Relaxed structures from a DFT study of the Si vacancy at the Si core of the basal 90° Shockley partial in SiC (P63mc)

They can include metastable forms and reference structures, such as a clean host or a free molecule. Learned potentials proposed many of the starting structures, and made any amorphous part.

The defect in the dipole's cell (C448Si447), relaxed in r2SCAN:
895
Lattice="19.5304 -20.1947 -1.4829 17.7455 20.1947 1.5496 0 0 12.3107" pbc="T T T"
C 7.005 -2.979 -0.084
Si 5.325 -2.254 -0.101
C 19.091 -17.968 -0.027
Si 20.892 -17.347 -0.03
C 20.98 -15.452 -0.007
C 15.693 -15.415 -0.001
Si 17.465 -14.796 0.001
Si 22.773 -14.83 -0.002
C 17.501 -12.903 0.018
C 22.813 -12.925 0.023
Si 15.74 -12.267 0.021
Si 21.041 -12.288 0.023
Si 26.388 -12.32 0.045
C 10.429 -10.412 0.027
C 15.737 -10.389 0.037
C 21.051 -10.392 0.04
Si 13.964 -9.773 0.037
Si 19.272 -9.759 0.042
Si 24.617 -9.754 0.047
C 8.646 -7.95 0.006
Si 10.419 -7.354 0.039
C 31.792 -5.303 0.023
Si 6.93 -4.852 -0.032
Si 28.174 -4.598 0.045
C 33.695 -2.794 -0.002
C 28.157 -2.65 0.029
Si 31.914 -2.129 -0.012
C 26.397 -10.403 0.05
C 13.941 -7.895 0.053
C 19.25 -7.863 0.059
C 24.612 -7.839 0.06
C 29.967 -7.83 0.051
Si 15.697 -7.255 0.061
Si 21.023 -7.232 0.062
Si 26.395 -7.189 0.062
C 10.41 -5.505 0.062
C 15.645 -5.372 0.083
C 20.97 -5.341 0.08
C 26.379 -5.272 0.073
Si 12.137 -4.816 0.084
Si 17.394 -4.726 0.086
Si 22.741 -4.697 0.084
C 12.083 -2.931 0.131
C 17.282 -2.834 0.107
C 22.633 -2.804 0.106
Si 15.486 -2.218 0.12
Si 20.808 -2.192 0.105
Si 26.278 -2.103 0.113
C 15.265 -0.333 0.147
C 20.61 -0.307 0.12
Si 18.795 0.321 0.118
Si 24.175 0.374 0.131
Si 10.318 -2.407 0.157
C 26.098 -0.213 0.196
Si 13.435 0.279 0.195
C 9.897 -0.573 0.453
C 8.306 -0.559 1.102
C 4.426 -2.875 1.449
Si 7.885 -2.391 1.442
C 2.918 -0.319 1.416
Si 4.749 0.291 1.368
C 4.932 2.181 1.432
Si 6.775 2.765 1.439
Si 18.243 -17.33 1.518
C 23.654 -15.474 1.533
C 18.329 -15.438 1.536
Si 14.839 -14.765 1.541
Si 20.11 -14.812 1.537
Si 7.764 -7.349 1.539
C 7.776 -5.494 1.522
C 30.987 -2.765 1.544
Si 2.701 -2.214 1.454
Si 34.643 -2.179 1.531
Si 29.196 -2.056 1.525
C 29.695 -0.259 1.542
C 34.844 -0.284 1.494
Si 36.659 0.335 1.505
Si 31.397 0.415 1.463
C 31.595 2.293 1.533
Si 33.364 2.893 1.534
C 6.819 4.673 1.494
Si 10.428 10.435 1.543
C 15.794 12.313 1.531
C 21.097 12.282 1.535
Si 17.578 12.934 1.529
Si 22.869 12.887 1.536
Si 12.231 12.981 1.526
C 17.633 14.828 1.508
C 22.903 14.764 1.512
Si 14.076 15.498 1.506
Si 19.424 15.453 1.503
C 19.538 17.351 1.472
Si 17.792 17.998 1.475
C 25.487 -12.95 1.577
C 14.86 -12.884 1.557
C 20.151 -12.913 1.558
Si 13.095 -12.262 1.559
Si 18.384 -12.28 1.56
Si 23.711 -12.299 1.568
C 13.089 -10.398 1.572
C 18.389 -10.391 1.577
C 23.723 -10.394 1.583
Si 11.314 -9.801 1.569
Si 16.615 -9.76 1.579
Si 21.942 -9.757 1.583
Si 27.289 -9.754 1.593
C 11.301 -7.941 1.578
C 16.589 -7.871 1.597
C 21.927 -7.853 1.599
C 27.293 -7.828 1.598
Si 13.053 -7.293 1.594
Si 18.353 -7.241 1.601
Si 23.706 -7.214 1.602
Si 29.076 -7.179 1.591
C 13.019 -5.42 1.619
C 18.297 -5.353 1.62
C 23.667 -5.314 1.617
C 29.088 -5.251 1.583
Si 9.539 -4.916 1.603
Si 14.753 -4.749 1.627
Si 20.057 -4.714 1.623
Si 25.448 -4.651 1.618
Si 30.914 -4.662 1.569
C 19.943 -2.822 1.641
C 25.367 -2.746 1.642
Si 18.134 -2.202 1.645
Si 23.514 -2.164 1.642
Si 21.475 0.336 1.646
C 10.514 2.084 1.648
C 15.951 2.202 1.644
C 21.282 2.225 1.627
C 26.462 2.372 1.639
Si 12.31 2.768 1.645
Si 17.716 2.836 1.631
Si 23.023 2.868 1.623
Si 28.181 3.029 1.577
C 12.241 4.671 1.602
C 17.625 4.725 1.605
C 22.941 4.752 1.598
C 28.187 4.884 1.566
Si 8.627 5.283 1.561
Si 14.026 5.33 1.6
Si 19.39 5.362 1.599
Si 24.684 5.416 1.583
Si 29.955 5.465 1.558
C 8.636 7.215 1.554
C 13.995 7.239 1.577
C 19.345 7.256 1.579
C 24.653 7.29 1.573
C 29.958 7.332 1.569
Si 12.205 7.863 1.569
Si 17.562 7.879 1.576
Si 22.877 7.889 1.575
Si 28.183 7.925 1.569
C 12.206 9.777 1.55
C 17.55 9.771 1.556
C 22.859 9.762 1.561
Si 15.775 10.41 1.55
Si 21.09 10.395 1.555
Si 26.398 10.382 1.566
C 9.554 -3.086 1.667
C 14.654 -2.857 1.657
Si 12.869 -2.259 1.679
C 17.939 -0.317 1.657
C 23.313 -0.28 1.661
Si 16.12 0.309 1.675
C 12.582 -0.376 1.761
Si 26.734 0.538 1.832
Si 10.708 0.185 1.891
Si 7.487 0.206 2.75
C 5.61 -0.361 2.88
Si 28.88 0.572 2.903
Si 20.895 -17.346 3.05
Si 6.929 -4.852 3.046
C 7.004 -2.978 2.994
Si 5.324 -2.254 2.977
C 32.235 -0.256 3.011
Si 2.057 0.321 2.964
Si 34.027 0.354 3.043
C 7.683 2.103 2.969
C 2.232 2.212 2.987
Si 4.049 2.824 2.98
Si 5.928 5.328 3.035
C 14.961 14.847 3.046
C 20.281 14.808 3.046
Si 22.063 15.422 3.042
Si 16.764 15.469 3.043
C 16.873 17.368 3.018
C 19.098 -17.969 3.054
C 20.981 -15.452 3.072
C 15.692 -15.418 3.075
Si 17.464 -14.797 3.077
Si 22.774 -14.83 3.077
C 17.5 -12.904 3.096
C 22.813 -12.924 3.101
Si 15.739 -12.269 3.098
Si 21.041 -12.287 3.101
Si 26.388 -12.32 3.123
C 10.429 -10.409 3.105
C 15.737 -10.39 3.114
C 21.051 -10.392 3.118
C 26.397 -10.403 3.128
Si 13.964 -9.772 3.115
Si 19.273 -9.758 3.12
Si 24.618 -9.753 3.125
C 8.646 -7.95 3.084
C 13.941 -7.894 3.131
C 19.251 -7.862 3.137
C 24.613 -7.836 3.138
C 29.97 -7.832 3.13
Si 10.419 -7.354 3.117
Si 15.697 -7.254 3.138
Si 21.023 -7.231 3.14
Si 26.396 -7.185 3.139
C 10.41 -5.505 3.14
C 26.38 -5.264 3.149
C 31.804 -5.318 3.109
Si 28.175 -4.585 3.117
C 33.722 -2.809 3.081
C 28.164 -2.616 3.091
Si 31.954 -2.145 3.066
C 34.206 2.244 3.066
C 29.028 2.414 3.09
Si 9.546 2.69 3.139
Si 30.78 2.962 3.076
C 9.529 4.623 3.118
C 14.943 4.709 3.145
C 20.289 4.734 3.14
C 25.558 4.827 3.131
C 30.82 4.832 3.09
Si 11.323 5.294 3.132
Si 16.718 5.352 3.139
Si 22.044 5.376 3.134
Si 27.305 5.477 3.105
C 11.312 7.218 3.109
C 16.676 7.251 3.117
C 22.003 7.263 3.116
C 27.298 7.335 3.108
Si 9.531 7.861 3.094
Si 14.887 7.873 3.113
Si 20.226 7.881 3.114
Si 25.523 7.913 3.111
C 9.536 9.783 3.083
C 14.881 9.773 3.093
C 20.208 9.766 3.097
C 25.511 9.774 3.105
Si 13.103 10.418 3.086
Si 18.438 10.404 3.091
Si 23.737 10.386 3.098
C 13.12 12.333 3.068
C 18.453 12.3 3.071
C 23.737 12.259 3.08
Si 14.912 12.949 3.066
Si 20.23 12.919 3.069
C 15.646 -5.371 3.161
C 20.971 -5.339 3.157
Si 12.137 -4.816 3.162
Si 17.394 -4.725 3.163
Si 22.741 -4.695 3.159
C 12.083 -2.931 3.209
C 17.283 -2.833 3.184
C 22.633 -2.799 3.177
Si 10.318 -2.407 3.234
Si 15.487 -2.217 3.197
Si 20.808 -2.189 3.178
Si 26.242 -2.087 3.191
C 15.267 -0.332 3.223
C 20.615 -0.304 3.184
Si 18.796 0.322 3.188
Si 24.097 0.367 3.235
C 13.254 2.171 3.196
C 18.625 2.214 3.171
C 23.888 2.254 3.174
Si 15.03 2.817 3.179
Si 20.378 2.847 3.163
Si 25.588 2.964 3.165
C 25.901 -0.223 3.322
Si 13.436 0.279 3.272
C 9.896 -0.573 3.531
C 8.306 -0.559 4.179
Si 4.747 0.291 4.447
C 4.425 -2.875 4.528
Si 7.885 -2.391 4.52
Si 2.699 -2.214 4.533
C 2.913 -0.318 4.497
C 29.623 -0.195 4.458
Si 31.411 0.388 4.539
C 4.931 2.181 4.511
Si 6.774 2.765 4.517
C 19.54 17.351 4.55
C 17.986 19.893 4.528
Si 18.24 -17.331 4.596
C 23.653 -15.474 4.612
C 18.327 -15.439 4.613
Si 14.835 -14.77 4.615
Si 20.108 -14.812 4.615
C 14.858 -12.887 4.633
C 20.15 -12.913 4.635
Si 13.094 -12.263 4.635
Si 18.383 -12.28 4.637
Si 23.711 -12.299 4.645
C 13.089 -10.398 4.649
Si 11.314 -9.801 4.647
Si 7.764 -7.349 4.617
C 7.776 -5.494 4.6
Si 30.916 -4.661 4.645
C 30.989 -2.759 4.618
Si 34.655 -2.184 4.614
Si 29.2 -2.054 4.594
C 34.868 -0.289 4.588
Si 36.67 0.335 4.591
C 31.592 2.28 4.6
Si 33.363 2.888 4.607
Si 28.173 3.034 4.628
C 6.818 4.673 4.572
C 28.183 4.88 4.633
Si 8.627 5.283 4.638
Si 29.952 5.462 4.63
C 8.636 7.215 4.632
C 29.956 7.33 4.645
Si 12.206 7.862 4.646
Si 28.182 7.93 4.647
C 12.207 9.776 4.628
C 17.551 9.771 4.634
C 22.856 9.765 4.639
Si 10.429 10.433 4.621
Si 15.775 10.409 4.628
Si 21.088 10.396 4.633
Si 26.396 10.382 4.644
C 15.794 12.312 4.608
C 21.096 12.284 4.613
Si 17.578 12.933 4.606
Si 22.868 12.887 4.614
Si 12.236 12.974 4.608
C 17.633 14.827 4.585
C 22.902 14.764 4.59
Si 14.088 15.488 4.586
Si 19.424 15.453 4.58
Si 17.793 17.997 4.553
C 25.487 -12.95 4.655
C 18.388 -10.392 4.655
C 23.723 -10.394 4.66
Si 16.614 -9.76 4.656
Si 21.941 -9.757 4.66
Si 27.29 -9.753 4.67
C 11.302 -7.941 4.656
C 16.589 -7.871 4.674
C 21.927 -7.853 4.676
C 27.293 -7.826 4.675
Si 13.054 -7.293 4.671
Si 18.353 -7.24 4.678
Si 23.705 -7.214 4.679
Si 29.076 -7.177 4.667
C 13.019 -5.42 4.697
C 18.297 -5.352 4.698
C 23.664 -5.314 4.694
C 29.087 -5.244 4.656
Si 9.539 -4.916 4.68
Si 14.753 -4.749 4.704
Si 20.057 -4.713 4.7
Si 25.444 -4.653 4.696
C 9.554 -3.086 4.745
C 14.655 -2.856 4.734
C 19.944 -2.819 4.717
C 25.353 -2.753 4.721
Si 18.135 -2.2 4.722
Si 23.496 -2.161 4.723
C 17.943 -0.315 4.732
Si 21.442 0.336 4.733
C 10.514 2.084 4.726
C 15.952 2.202 4.721
C 21.263 2.226 4.709
C 26.44 2.39 4.708
Si 12.31 2.768 4.723
Si 17.717 2.835 4.709
Si 23 2.873 4.706
C 12.242 4.671 4.68
C 17.626 4.724 4.682
C 22.931 4.757 4.679
Si 14.027 5.33 4.678
Si 19.391 5.362 4.677
Si 24.67 5.432 4.666
C 13.995 7.238 4.654
C 19.346 7.255 4.657
C 24.647 7.301 4.653
Si 17.563 7.879 4.653
Si 22.873 7.893 4.653
Si 12.869 -2.259 4.757
C 12.583 -0.376 4.838
C 23.243 -0.282 4.756
Si 16.122 0.31 4.751
Si 26.637 0.544 4.929
Si 10.708 0.185 4.969
Si 7.487 0.206 5.827
Si 28.82 0.553 5.928
C 5.611 -0.361 5.957
Si 2.055 0.321 6.048
C 7.683 2.103 6.046
C 19.087 -17.969 6.136
Si 20.89 -17.347 6.129
Si 6.929 -4.852 6.124
C 7.004 -2.979 6.072
Si 5.324 -2.254 6.054
Si 31.951 -2.151 6.149
C 32.229 -0.262 6.092
Si 34.02 0.352 6.123
C 2.231 2.212 6.068
C 34.203 2.243 6.143
C 29.012 2.401 6.138
Si 4.049 2.823 6.059
Si 30.769 2.951 6.139
Si 5.928 5.328 6.113
C 13.122 12.328 6.149
C 18.452 12.301 6.15
Si 14.914 12.946 6.146
Si 20.229 12.919 6.147
C 14.966 14.843 6.128
C 20.28 14.809 6.125
Si 22.062 15.422 6.121
Si 16.767 15.467 6.123
C 16.881 17.365 6.099
C 20.978 -15.453 6.15
C 15.688 -15.42 6.15
Si 17.461 -14.799 6.154
Si 22.772 -14.83 6.155
C 17.499 -12.905 6.173
C 22.812 -12.925 6.179
Si 15.738 -12.27 6.175
Si 21.04 -12.288 6.178
Si 26.388 -12.32 6.201
C 10.429 -10.412 6.183
C 15.737 -10.391 6.191
C 21.051 -10.393 6.195
C 26.397 -10.403 6.205
Si 13.964 -9.773 6.192
Si 19.272 -9.759 6.197
Si 24.617 -9.753 6.203
C 8.646 -7.95 6.162
C 13.942 -7.895 6.208
C 19.25 -7.863 6.214
C 24.612 -7.837 6.215
C 29.969 -7.832 6.206
Si 10.419 -7.354 6.195
Si 15.697 -7.254 6.216
Si 21.022 -7.232 6.218
Si 26.396 -7.186 6.216
C 10.41 -5.505 6.218
C 15.646 -5.371 6.238
C 20.969 -5.34 6.235
C 26.378 -5.266 6.226
C 31.803 -5.318 6.187
Si 12.138 -4.816 6.239
Si 17.395 -4.725 6.241
Si 22.738 -4.696 6.239
Si 28.172 -4.585 6.191
C 33.719 -2.81 6.158
C 28.158 -2.612 6.158
C 23.873 2.256 6.25
Si 9.546 2.69 6.216
Si 20.374 2.848 6.247
Si 25.57 2.979 6.235
C 9.529 4.624 6.196
C 14.944 4.709 6.223
C 20.288 4.734 6.222
C 25.551 4.838 6.206
C 30.815 4.824 6.161
Si 11.323 5.294 6.209
Si 16.719 5.352 6.217
Si 22.043 5.378 6.217
Si 27.303 5.477 6.176
C 11.312 7.218 6.187
C 16.676 7.251 6.195
C 22.003 7.264 6.197
C 27.297 7.335 6.183
Si 9.531 7.861 6.172
Si 14.888 7.872 6.19
Si 20.225 7.881 6.193
Si 25.522 7.913 6.191
C 9.536 9.783 6.16
C 14.883 9.772 6.171
C 20.208 9.766 6.175
C 25.51 9.774 6.184
Si 13.104 10.416 6.165
Si 18.437 10.404 6.17
Si 23.737 10.386 6.176
C 23.736 12.259 6.158
C 12.083 -2.931 6.286
C 17.285 -2.832 6.262
C 22.625 -2.801 6.26
Si 10.318 -2.407 6.312
Si 15.488 -2.217 6.275
Si 20.802 -2.188 6.259
Si 26.221 -2.087 6.264
C 15.268 -0.332 6.301
C 20.6 -0.303 6.275
Si 13.437 0.279 6.349
Si 18.79 0.322 6.273
Si 24.05 0.364 6.316
C 13.254 2.171 6.274
C 18.621 2.214 6.253
Si 15.031 2.817 6.257
C 25.826 -0.233 6.397
C 9.897 -0.573 6.608
C 8.306 -0.559 7.257
C 29.618 -0.217 7.462
Si 4.749 0.291 7.525
C 4.426 -2.875 7.606
Si 7.886 -2.391 7.597
Si 2.7 -2.214 7.611
C 2.917 -0.319 7.575
Si 31.382 0.389 7.608
C 4.932 2.181 7.589
Si 6.775 2.765 7.595
C 6.819 4.673 7.65
C 19.538 17.351 7.631
Si 17.791 17.997 7.636
C 17.98 19.894 7.619
Si 18.226 -17.333 7.676
C 23.653 -15.475 7.689
C 18.321 -15.441 7.691
Si 14.833 -14.769 7.691
Si 20.105 -14.814 7.692
C 25.486 -12.95 7.732
C 14.859 -12.887 7.711
C 20.149 -12.914 7.713
Si 13.094 -12.265 7.712
Si 18.382 -12.281 7.715
Si 23.71 -12.3 7.723
C 13.089 -10.4 7.727
C 18.388 -10.392 7.732
C 23.723 -10.395 7.737
Si 11.314 -9.803 7.724
Si 16.614 -9.76 7.734
Si 21.941 -9.758 7.738
Si 27.289 -9.754 7.747
C 11.302 -7.941 7.734
Si 7.765 -7.35 7.694
Si 13.054 -7.294 7.749
Si 29.075 -7.179 7.742
C 7.776 -5.494 7.677
C 29.084 -5.249 7.73
Si 30.91 -4.662 7.723
C 30.977 -2.763 7.695
Si 34.636 -2.18 7.699
Si 29.189 -2.068 7.665
C 34.823 -0.284 7.688
Si 36.648 0.335 7.68
C 31.584 2.278 7.668
Si 33.353 2.886 7.679
Si 28.164 3.036 7.677
C 28.183 4.881 7.701
Si 8.627 5.283 7.716
Si 29.951 5.461 7.702
C 8.636 7.215 7.71
C 13.995 7.238 7.732
C 19.345 7.256 7.736
C 24.651 7.296 7.736
C 29.957 7.329 7.72
Si 12.206 7.863 7.724
Si 17.563 7.879 7.731
Si 22.875 7.891 7.734
Si 28.182 7.925 7.724
C 12.207 9.776 7.707
C 17.55 9.771 7.712
C 22.858 9.764 7.717
Si 10.428 10.433 7.698
Si 15.775 10.409 7.707
Si 21.089 10.396 7.711
Si 26.397 10.381 7.722
C 15.794 12.313 7.689
C 21.096 12.283 7.69
Si 17.578 12.934 7.686
Si 22.868 12.887 7.691
Si 12.236 12.974 7.686
C 17.633 14.828 7.667
C 22.902 14.764 7.668
Si 14.087 15.487 7.664
Si 19.424 15.453 7.66
C 16.589 -7.871 7.752
C 21.925 -7.854 7.753
C 27.292 -7.828 7.752
Si 18.353 -7.241 7.756
Si 23.704 -7.216 7.757
C 13.019 -5.42 7.774
C 18.297 -5.353 7.776
C 23.661 -5.318 7.772
Si 9.539 -4.916 7.758
Si 14.753 -4.749 7.782
Si 20.057 -4.714 7.779
Si 25.44 -4.658 7.772
C 9.554 -3.086 7.822
C 14.655 -2.856 7.812
C 19.943 -2.82 7.799
C 25.343 -2.76 7.795
Si 12.87 -2.259 7.834
Si 18.135 -2.201 7.802
Si 23.492 -2.163 7.803
C 17.939 -0.315 7.816
Si 16.121 0.309 7.832
Si 21.441 0.335 7.824
C 10.514 2.084 7.803
C 15.951 2.202 7.801
C 21.268 2.226 7.793
C 26.428 2.403 7.762
Si 12.31 2.768 7.8
Si 17.716 2.836 7.789
Si 23.008 2.871 7.791
C 12.242 4.671 7.758
C 17.625 4.724 7.762
C 22.935 4.756 7.761
Si 14.027 5.33 7.756
Si 19.39 5.362 7.757
Si 24.677 5.423 7.753
C 12.584 -0.376 7.916
C 23.242 -0.282 7.855
Si 26.612 0.551 7.938
Si 10.708 0.185 8.046
Si 7.488 0.205 8.905
Si 28.772 0.562 8.885
C 5.612 -0.361 9.034
C 7.005 -2.979 9.15
Si 5.325 -2.254 9.132
Si 2.056 0.32 9.123
C 7.684 2.103 9.124
C 2.231 2.211 9.144
Si 4.048 2.823 9.136
C 19.087 -17.969 9.208
Si 20.89 -17.347 9.204
C 20.978 -15.453 9.227
C 15.681 -15.419 9.23
Si 17.458 -14.8 9.232
Si 22.772 -14.83 9.232
C 8.647 -7.951 9.239
Si 6.93 -4.852 9.201
C 33.688 -2.791 9.241
C 28.134 -2.647 9.222
Si 31.902 -2.131 9.239
C 32.087 -0.236 9.225
Si 33.952 0.36 9.228
C 34.177 2.245 9.225
C 29.016 2.396 9.176
Si 30.761 2.958 9.202
C 30.814 4.827 9.234
Si 5.928 5.328 9.19
Si 9.531 7.861 9.249
C 9.536 9.783 9.238
C 14.881 9.774 9.249
Si 13.103 10.418 9.244
Si 18.438 10.404 9.248
C 13.119 12.333 9.23
C 18.453 12.301 9.228
C 23.737 12.258 9.235
Si 14.912 12.95 9.226
Si 20.23 12.919 9.225
C 14.96 14.848 9.21
C 20.281 14.808 9.203
Si 22.063 15.422 9.198
Si 16.763 15.47 9.202
C 16.869 17.37 9.181
C 17.498 -12.906 9.251
C 22.812 -12.925 9.256
Si 15.738 -12.269 9.252
Si 21.04 -12.288 9.255
Si 26.388 -12.32 9.278
C 10.43 -10.413 9.26
C 15.737 -10.39 9.269
C 21.051 -10.393 9.273
C 26.397 -10.403 9.283
Si 13.964 -9.773 9.269
Si 19.272 -9.759 9.274
Si 24.616 -9.755 9.28
C 13.941 -7.895 9.286
C 19.25 -7.863 9.292
C 24.61 -7.84 9.293
C 29.967 -7.83 9.284
Si 10.419 -7.354 9.272
Si 15.697 -7.255 9.293
Si 21.022 -7.232 9.295
Si 26.393 -7.19 9.294
C 10.41 -5.505 9.295
C 15.646 -5.371 9.316
C 20.969 -5.341 9.313
C 26.372 -5.274 9.303
C 31.791 -5.303 9.272
Si 12.138 -4.816 9.317
Si 17.394 -4.725 9.319
Si 22.74 -4.698 9.318
Si 28.163 -4.595 9.263
C 17.283 -2.833 9.34
C 22.631 -2.803 9.343
Si 20.805 -2.19 9.341
Si 26.228 -2.101 9.325
C 18.623 2.214 9.332
C 23.901 2.252 9.334
Si 9.546 2.69 9.294
Si 15.03 2.817 9.335
Si 20.377 2.847 9.327
Si 25.611 2.947 9.32
C 9.529 4.623 9.273
C 14.943 4.709 9.301
C 20.289 4.734 9.301
C 25.566 4.814 9.296
Si 11.323 5.294 9.287
Si 16.718 5.352 9.296
Si 22.044 5.377 9.296
Si 27.315 5.461 9.257
C 11.312 7.218 9.265
C 16.675 7.251 9.273
C 22.002 7.264 9.275
C 27.302 7.324 9.263
Si 14.887 7.873 9.268
Si 20.225 7.881 9.272
Si 25.526 7.909 9.271
C 20.208 9.766 9.253
C 25.513 9.771 9.262
Si 23.739 10.384 9.254
C 12.083 -2.931 9.363
Si 10.318 -2.407 9.389
Si 15.487 -2.217 9.353
C 15.266 -0.332 9.38
C 20.603 -0.305 9.362
Si 13.435 0.279 9.428
Si 18.791 0.322 9.355
Si 24.099 0.361 9.4
C 13.254 2.171 9.352
C 25.9 -0.237 9.468
C 9.897 -0.573 9.686
C 8.306 -0.559 10.335
C 29.046 -0.132 10.586
Si 4.75 0.291 10.602
Si 18.231 -17.331 10.748
C 4.427 -2.876 10.683
Si 7.886 -2.391 10.675
Si 2.701 -2.214 10.688
C 2.918 -0.319 10.65
C 34.838 -0.285 10.741
Si 36.654 0.335 10.745
C 4.932 2.181 10.666
Si 6.775 2.765 10.672
C 6.819 4.673 10.727
C 17.633 14.828 10.743
C 22.903 14.763 10.746
Si 14.074 15.499 10.744
Si 19.424 15.453 10.737
C 19.538 17.351 10.707
Si 17.79 17.998 10.712
C 17.984 19.893 10.691
C 23.653 -15.474 10.766
C 18.323 -15.439 10.767
Si 14.842 -14.761 10.775
Si 20.106 -14.813 10.769
C 25.486 -12.95 10.81
C 14.862 -12.882 10.79
C 20.149 -12.914 10.79
Si 13.095 -12.265 10.791
Si 18.383 -12.281 10.792
Si 23.711 -12.3 10.801
C 13.089 -10.399 10.805
C 18.388 -10.392 10.81
C 23.723 -10.395 10.815
Si 11.314 -9.802 10.802
Si 16.614 -9.76 10.811
Si 21.941 -9.758 10.815
Si 27.289 -9.754 10.825
C 11.302 -7.941 10.811
C 16.588 -7.871 10.829
C 21.926 -7.854 10.831
C 27.291 -7.828 10.83
Si 7.765 -7.35 10.772
Si 13.053 -7.294 10.826
Si 18.353 -7.241 10.834
Si 23.705 -7.216 10.835
Si 29.072 -7.178 10.821
C 7.776 -5.494 10.755
C 29.074 -5.248 10.809
Si 9.539 -4.916 10.835
Si 30.882 -4.631 10.801
C 30.911 -2.698 10.777
Si 34.636 -2.177 10.77
Si 29.062 -2.015 10.762
Si 31.174 0.448 10.757
C 26.52 2.31 10.842
C 31.541 2.302 10.759
Si 33.334 2.886 10.763
Si 28.217 2.983 10.762
C 12.241 4.671 10.835
C 17.625 4.725 10.839
C 22.939 4.754 10.837
C 28.2 4.854 10.784
Si 8.627 5.283 10.794
Si 14.026 5.33 10.833
Si 19.39 5.363 10.834
Si 24.683 5.419 10.827
Si 29.959 5.456 10.784
C 8.636 7.215 10.787
C 13.994 7.239 10.81
C 19.344 7.256 10.813
C 24.652 7.292 10.812
C 29.959 7.326 10.799
Si 12.205 7.863 10.802
Si 17.562 7.879 10.809
Si 22.877 7.889 10.81
Si 28.185 7.923 10.802
C 12.206 9.777 10.784
C 17.55 9.771 10.79
C 22.859 9.763 10.795
Si 10.428 10.435 10.776
Si 15.775 10.41 10.785
Si 21.09 10.395 10.789
Si 26.399 10.381 10.8
C 15.794 12.313 10.767
C 21.097 12.282 10.768
Si 17.578 12.934 10.763
Si 22.869 12.886 10.769
Si 12.231 12.982 10.767
C 13.019 -5.42 10.852
C 18.297 -5.354 10.854
C 23.666 -5.316 10.851
Si 14.753 -4.749 10.86
Si 20.057 -4.715 10.857
Si 25.447 -4.656 10.853
C 9.554 -3.086 10.9
C 14.654 -2.857 10.89
C 19.942 -2.822 10.877
C 25.369 -2.752 10.883
Si 12.869 -2.259 10.912
Si 18.134 -2.202 10.88
Si 23.51 -2.167 10.884
C 17.938 -0.316 10.894
C 23.28 -0.286 10.93
Si 16.12 0.309 10.91
Si 21.462 0.334 10.901
Si 26.896 0.458 10.946
C 10.514 2.084 10.881
C 15.951 2.202 10.878
C 21.279 2.225 10.869
Si 12.31 2.768 10.878
Si 17.716 2.836 10.866
Si 23.02 2.87 10.864
C 12.583 -0.376 10.994
Si 10.708 0.185 11.124
Si 7.488 0.205 11.982
C 5.612 -0.361 12.112
C 32.15 -0.239 12.225
Si 2.057 0.32 12.197
C 7.683 2.103 12.201
C 2.231 2.211 12.22
Si 4.049 2.823 12.213
Si 33.981 0.36 12.262
C 34.185 2.246 12.294
C 29.026 2.549 12.341
Si 30.783 2.972 12.32
C 30.823 4.845 12.327
Si 5.928 5.328 12.268
Si 27.321 5.458 12.331
C 11.312 7.218 12.342
C 27.304 7.322 12.338
Si 9.531 7.861 12.327
Si 14.887 7.873 12.346
Si 20.225 7.881 12.348
Si 25.528 7.909 12.345
C 9.535 9.783 12.315
C 14.881 9.773 12.326
C 20.209 9.766 12.33
C 25.514 9.771 12.339
Si 13.103 10.418 12.32
Si 18.438 10.404 12.325
Si 23.74 10.384 12.331
C 13.12 12.332 12.304
C 18.454 12.301 12.305
C 23.738 12.258 12.313
Si 20.23 12.918 12.303
Si 14.911 12.951 12.301
C 20.281 14.808 12.28
C 14.959 14.851 12.282
Si 22.063 15.422 12.276
Si 16.762 15.471 12.278
C 16.868 17.37 12.254
C 13.253 2.171 12.43
C 18.626 2.213 12.407
C 23.922 2.252 12.398
Si 9.546 2.69 12.372
Si 15.029 2.817 12.412
Si 20.38 2.847 12.4
Si 25.638 2.93 12.381
C 9.529 4.623 12.351
C 14.942 4.709 12.378
C 20.289 4.734 12.376
C 25.577 4.802 12.356
Si 11.323 5.294 12.365
Si 16.717 5.352 12.373
Si 22.045 5.376 12.37
C 16.675 7.251 12.351
C 22.003 7.263 12.351
C 17.986 19.893 13.761
